Relaxed surfaces of Mg2CoO4 (P4122)

Miller indices refer to the conventional cell with roughly a = 5.8 Å, c = 8.2 Å. A slab's termination, or an adsorbate's site, needn't be the most stable one. Unless it was free, the lattice is the bulk crystal's, which may come from another functional.

A (001) slab (16 Co, 32 Mg and 64 O atoms), relaxed in r2SCAN:
112
Lattice="8.2485 0 0 0 8.2485 0 0 0 30.7593" pbc="T T F"
Mg 5.442 0.799 7.81
O 3.301 0.773 7.979
O 7.138 4.8 7.966
O 7.346 1.255 8.054
O 5.342 2.895 8.137
O 3.204 5.474 8.121
Mg 1.174 1.034 8.228
Co 7.277 3.085 8.246
Mg 5.181 5.009 8.235
Co 3.113 7.177 8.215
O 1.299 7.332 8.171
O 5.096 7.139 8.282
O 0.86 3.054 8.401
Mg 0.003 6.107 9.008
Mg 3.936 2.116 9.325
O 1.032 1.247 10.247
O 7.393 3.032 10.218
O 5.085 5.311 10.227
O 3.332 7.209 10.19
Co 5.183 7.194 10.214
O 7.03 7.211 10.193
O 5.203 0.862 10.288
Mg 7.27 0.998 10.258
Co 0.986 3.134 10.278
O 2.825 3.223 10.322
Mg 3.034 5.206 10.276
O 0.978 5.02 10.398
Mg 6.199 4.116 11.299
Mg 2.077 8.214 11.291
O 5.18 7.37 12.11
O 1.022 3.274 12.184
Co 5.149 1 12.265
O 7.004 0.951 12.285
O 5.099 2.848 12.297
Mg 3.062 3.087 12.337
Co 0.996 5.141 12.314
O 2.853 5.118 12.325
O 0.973 6.992 12.327
Mg 7.209 7.175 12.284
O 3.266 1.026 12.438
O 7.372 5.151 12.473
Mg -0.001 2.059 13.327
Mg 4.144 6.204 13.314
O 5.014 1.009 14.162
O 0.873 5.149 14.213
Co 3.131 1.003 14.342
O 5.39 5.091 14.348
O 1.276 0.98 14.355
O 3.17 2.858 14.368
Mg 5.197 3.059 14.352
Co 7.247 5.131 14.362
O 7.275 6.984 14.353
Mg 1.059 7.195 14.363
O 7.237 3.25 14.518
O 3.111 7.379 14.497
Mg 6.192 0 15.376
Mg 2.068 4.124 15.383
O 3.113 0.874 16.242
O 7.235 4.994 16.262
Mg 1.072 1.066 16.407
O 7.294 1.266 16.391
O 5.4 3.144 16.404
Co 7.255 3.121 16.417
Mg 5.184 5.178 16.397
O 3.151 5.389 16.406
Co 3.123 7.242 16.397
O 1.266 7.281 16.411
O 4.997 7.224 16.546
O 0.89 3.116 16.597
Mg 4.124 2.065 17.432
Mg 0.02 6.169 17.446
O 7.39 3.098 18.322
O 3.248 7.222 18.287
Mg 7.187 1.037 18.422
O 5.097 5.381 18.433
Co 5.12 7.231 18.446
O 6.977 7.255 18.434
O 0.975 1.276 18.462
Co 1.025 3.124 18.494
O 2.879 3.173 18.474
Mg 3.085 5.198 18.475
O 5.146 0.85 18.575
O 1.056 5.002 18.65
Mg 2.075 0.008 19.46
Mg 6.201 4.159 19.468
O 6.949 0.901 20.437
O 5.102 7.353 20.362
Co 5.11 0.99 20.482
O 3.269 1.092 20.541
O 5.156 2.877 20.512
Mg 3.146 3.127 20.501
O 1.078 3.262 20.471
Co 1.058 5.179 20.545
O 0.96 7.061 20.532
Mg 7.158 7.167 20.483
O 2.905 5.162 20.566
O 7.457 5.164 20.569
Mg 8.06 2.009 21.434
Mg 4.127 6.266 21.751
O 4.984 1.071 22.358
Co 3.153 1.039 22.513
Mg 5.298 3.09 22.531
O 0.972 5.234 22.478
Co 7.237 5.196 22.545
Mg 1.057 7.364 22.525
O 1.218 1.229 22.622
O 5.423 5.041 22.588
O 7.328 6.899 22.638
O 3.221 2.87 22.705
O 7.425 3.351 22.781
O 3.013 7.573 22.794
Mg 1.318 3.325 22.949

A (001) slab (16 Co, 32 Mg and 64 O atoms), relaxed in r2SCAN with the first 52 atoms held:
112
Lattice="8.2485 0 0 0 8.2485 0 0 0 29.8882" pbc="T T F"
Mg 7.191 1.058 11.426
O 0.973 1.263 11.425
Co 1.005 3.119 11.426
O 2.861 3.152 11.427
Mg 3.067 5.182 11.426
O 5.097 5.387 11.425
Co 5.129 7.243 11.426
O 6.985 7.276 11.427
O 5.145 0.873 11.582
O 1.021 4.998 11.582
Mg 2.063 0 12.454
Mg 6.188 4.124 12.454
O 1.021 3.251 13.325
O 5.145 7.375 13.325
Co 5.129 1.005 13.481
O 6.985 0.973 13.48
O 5.097 2.861 13.482
Mg 3.067 3.067 13.481
Co 1.005 5.129 13.481
O 2.861 5.097 13.48
O 0.973 6.985 13.482
Mg 7.191 7.191 13.481
O 3.251 1.021 13.637
O 7.375 5.145 13.637
Mg 0 2.063 14.509
Mg 4.124 6.188 14.509
O 4.998 1.021 15.38
O 0.873 5.145 15.38
O 1.263 0.973 15.537
Co 3.119 1.005 15.536
O 3.152 2.861 15.535
Mg 5.182 3.067 15.536
O 5.387 5.097 15.537
Co 7.243 5.129 15.536
O 7.276 6.985 15.535
Mg 1.058 7.191 15.536
O 7.228 3.251 15.692
O 3.103 7.375 15.692
Mg 6.185 0 16.563
Mg 2.061 4.124 16.563
O 3.103 0.873 17.435
O 7.228 4.998 17.435
Mg 1.058 1.058 17.591
O 7.276 1.263 17.592
Co 7.243 3.119 17.591
O 5.387 3.152 17.59
Mg 5.182 5.182 17.591
O 3.152 5.387 17.592
Co 3.119 7.243 17.591
O 1.263 7.276 17.59
O 0.873 3.103 17.747
O 4.998 7.228 17.747
O 4.904 1.069 7.085
O 0.78 5.193 7.085
O 1.451 0.918 7.199
O 5.575 5.043 7.199
Co 3.154 1.079 7.372
O 3.215 2.864 7.386
Mg 5.24 3.029 7.358
Co 7.279 5.203 7.372
O 7.34 6.988 7.386
Mg 1.116 7.153 7.358
O 7.275 3.293 7.538
O 3.15 7.417 7.538
Mg 6.111 0.039 8.237
Mg 1.987 4.163 8.237
O 3.077 0.883 9.344
O 7.253 1.246 9.341
O 7.201 5.007 9.344
O 3.129 5.37 9.341
Mg 1.029 1.082 9.364
Co 7.248 3.123 9.364
O 5.38 3.184 9.37
Mg 5.153 5.206 9.364
Co 3.123 7.247 9.364
O 1.255 7.309 9.37
O 0.883 3.118 9.524
O 5.008 7.242 9.524
Mg 4.143 2.09 10.421
Mg 0.019 6.214 10.421
O 7.372 3.082 11.278
O 3.248 7.206 11.278
Mg 4.174 2.022 18.6
Mg 0.05 6.146 18.6
Mg 7.23 1.002 19.609
O 0.948 1.287 19.586
Co 1.045 3.117 19.638
O 7.363 3.102 19.586
Mg 3.105 5.126 19.609
O 5.072 5.411 19.586
O 3.239 7.227 19.586
Co 5.169 7.241 19.638
O 5.231 0.804 19.722
O 2.965 3.1 19.661
O 1.107 4.928 19.722
O 7.089 7.225 19.661
Mg 2.026 0.212 20.648
Mg 6.15 4.336 20.648
O 1.157 3.135 21.579
O 5.281 7.259 21.579
Co 5.262 0.962 21.658
Mg 3.267 2.964 21.656
Co 1.138 5.087 21.658
Mg 7.391 7.088 21.656
O 7.105 0.88 21.829
O 5.367 2.855 21.789
O 2.981 5.004 21.829
O 1.243 6.979 21.789
O 3.419 0.861 21.945
O 7.543 4.985 21.945
Mg 7.514 2.779 22.055
Mg 3.39 6.903 22.055

A (110) slab (16 Co, 32 Mg and 64 O atoms), relaxed in r2SCAN:
112
Lattice="8.2196 0 0 0 8.2485 0 0 0 30.8147" pbc="T T F"
O 8.189 5.308 7.948
O 2.043 3.289 8.008
O 6.15 7.517 8.033
O 4.304 0.854 8.132
O 6.246 2.813 8.165
Mg 0.141 3.171 8.184
Mg 2.047 5.172 8.199
O 4.292 5.621 8.177
Mg 0.129 7.288 8.218
O 8.079 1.031 8.343
Co 6.19 1.09 8.278
Co 4.147 7.357 8.297
O 2.213 7.253 8.355
Mg 6.324 5.461 8.495
Mg 3.055 2.129 9.096
O 6.367 1.069 10.236
O 8.191 2.904 10.189
O 2.107 5.441 10.197
O 3.955 7.257 10.233
O 0.19 7.444 10.208
O 1.937 0.924 10.254
Co 0.024 1.061 10.271
Mg 6.154 3.058 10.346
Mg 4.077 5.198 10.349
Co 2.088 7.302 10.267
O 6.096 5.075 10.426
O 4.106 3.144 10.478
Mg 1.032 4.174 11.235
Mg 5.165 0.027 11.346
O 0.033 0.996 12.108
O 2.032 7.299 12.108
Mg 8.205 7.19 12.246
Mg 2.071 1.087 12.302
Co 4.101 3.132 12.346
Co 6.157 5.14 12.322
O 4.11 1.286 12.406
O 6.002 3.269 12.351
O 4.258 5.008 12.351
O 6.171 6.982 12.381
O 2.202 3.135 12.466
O 8.057 5.149 12.453
Mg 7.199 2.082 13.356
Mg 3.081 6.214 13.358
O 3.945 3.126 14.227
O 6.322 5.162 14.2
O 2.053 1.29 14.33
Co 2.049 3.145 14.348
Co 8.217 5.148 14.335
O 0 7.001 14.303
Mg 4.112 1.086 14.423
O 0.153 3.272 14.368
O 1.893 5.021 14.359
Mg 6.17 7.209 14.405
O 6.172 0.993 14.619
O 4.117 7.305 14.609
Mg 1.02 0.017 15.408
Mg 5.145 4.141 15.406
O 2.048 3.181 16.206
O 8.212 5.118 16.196
Mg 8.214 3.085 16.41
Mg 2.053 5.21 16.392
O 6.012 7.396 16.447
O 4.272 0.897 16.456
Co 6.168 1.024 16.48
O 6.165 2.877 16.512
O 4.112 5.415 16.484
Co 4.116 7.269 16.466
O 8.062 1.038 16.615
O 2.22 7.25 16.588
Mg 3.084 2.09 17.456
Mg 7.186 6.206 17.459
O 3.963 7.259 18.348
O 6.327 1.025 18.361
O 8.213 2.858 18.433
O 2.055 5.41 18.409
O 1.907 0.884 18.464
Co 0.007 1.016 18.493
Mg 4.094 5.211 18.513
Co 2.064 7.257 18.469
O 0.163 7.393 18.464
Mg 6.18 3.066 18.569
O 4.133 3.175 18.707
O 6.132 5.12 18.707
Mg 1 4.151 19.469
Mg 5.133 0.049 19.58
O 2.058 7.268 20.337
O 0.069 0.951 20.388
Mg 2.088 1.074 20.465
Co 4.076 3.178 20.548
Co 6.141 5.185 20.544
Mg 0.011 7.182 20.469
O 4.058 1.317 20.618
O 2.21 3.133 20.582
O 5.975 3.319 20.606
O 4.228 5.048 20.561
O 8.018 5.193 20.579
O 6.193 7.028 20.626
Mg 3.11 6.254 21.719
Mg 8.06 1.337 22.32
O 3.952 3.129 22.459
Co 2.018 3.233 22.517
O 6.305 5.155 22.472
Co 8.194 5.215 22.537
Mg 4.117 1.048 22.616
O 1.873 1.497 22.637
Mg 6.035 3.164 22.597
O 8.138 6.937 22.649
Mg 6.023 7.295 22.631
O 1.861 4.978 22.683
O 0.015 3.393 22.781
O 4.122 7.413 22.807
O 6.196 1.184 22.867
